Relaxed structures: I4/mmm In(110) on Pm-3m ScPt(110)

4 cells of In(110) on 3 of ScPt(110), with [1-10] along [1-10]; the film is strained by +4.3% and −0.8% in the plane and −2.9% along its normal. The learned potential PET-MAD placed the film on the substrate, for up to three pairs of terminations. DFT then relaxed up to 6 Å on each side of the interface, with the rest of the substrate held and the rest of the film rigid, and the same atoms of each slab alone.

The interface (In20Pt15Sc15), relaxed in r2SCAN+rVV10:
50
Lattice="0 4.6415 0 -9.8462 0 0 0 0 34.56" pbc="T T F"
Sc -9.843 4.632 6.96
Sc -6.561 4.632 6.96
Sc -3.279 4.632 6.96
Pt -8.205 2.309 7.217
Pt -4.923 2.309 7.217
Pt -1.641 2.309 7.217
Sc -6.565 2.311 9.306
Sc -3.282 2.311 9.306
Sc 0 2.311 9.306
Pt -8.209 4.631 9.261
Pt -4.927 4.631 9.261
Pt -1.645 4.631 9.261
Sc -6.564 0 11.595
Sc -3.282 0 11.595
Sc 0 0 11.595
Pt -8.205 2.321 11.595
Pt -4.923 2.321 11.595
Pt -1.641 2.321 11.595
Pt -4.878 0.049 13.944
Sc -6.553 2.346 13.877
Sc -3.279 2.318 13.903
Sc -0.021 2.36 13.886
Pt -8.238 4.632 13.892
Pt -1.658 0.032 13.995
Pt -8.2 2.414 16.045
Sc -6.574 0.044 16.136
Pt -4.921 2.306 16.119
Pt -1.646 2.322 16.125
Sc -9.825 0.112 16.2
Sc -3.287 4.556 16.236
In -7.949 1.249 18.623
In -3.124 1.572 18.605
In -0.591 3.306 18.657
In -5.412 3.65 18.675
In -0.558 1.159 20.817
In -7.942 3.533 20.816
In -2.998 3.691 20.835
In -5.494 1.328 20.863
In -7.943 1.276 23.083
In -3.02 1.276 23.083
In -5.481 3.597 23.083
In -0.558 3.597 23.083
In -5.481 1.271 25.347
In -0.558 1.271 25.347
In -7.943 3.591 25.347
In -3.02 3.591 25.347
In -7.944 1.274 27.638
In -3.021 1.274 27.638
In -5.482 3.595 27.638
In -0.559 3.595 27.638

The strained slab of I4/mmm In(110) alone (In20), relaxed in r2SCAN+rVV10:
20
Lattice="0 4.6415 0 -9.8462 0 0 0 0 22.4" pbc="T T F"
In -7.953 1.339 6.688
In -3.03 1.339 6.688
In -5.492 3.66 6.688
In -0.569 3.66 6.688
In -5.491 1.338 9.005
In -0.568 1.338 9.005
In -7.952 3.659 9.005
In -3.029 3.659 9.005
In -7.951 1.337 11.2
In -3.028 1.337 11.2
In -5.49 3.658 11.2
In -0.566 3.658 11.2
In -5.49 1.331 13.464
In -0.567 1.331 13.464
In -7.951 3.652 13.464
In -3.028 3.652 13.464
In -7.952 1.335 15.755
In -3.029 1.335 15.755
In -5.49 3.656 15.755
In -0.567 3.656 15.755
